Relaxed crystal structures

PbIn4Te7 (Pmn21), relaxed in r2SCAN+rVV10:
{"group": "Pmn2_1", "cell": {"a": 17.493, "b": 7.27, "c": 7.085}, "sites": [["Pb", "2a", 0, 0.0893, 0], ["In", "4b", 0.1236, 0.6408, 0.1709], ["In", "4b", 0.2475, 0.8403, 0.6794], ["Te", "2a", 0, 0.8345, 0.3343], ["Te", "4b", 0.1058, 0.7103, 0.7895], ["Te", "4b", 0.1107, 0.2825, 0.3077], ["Te", "4b", 0.2336, 0.216, 0.7842]]}
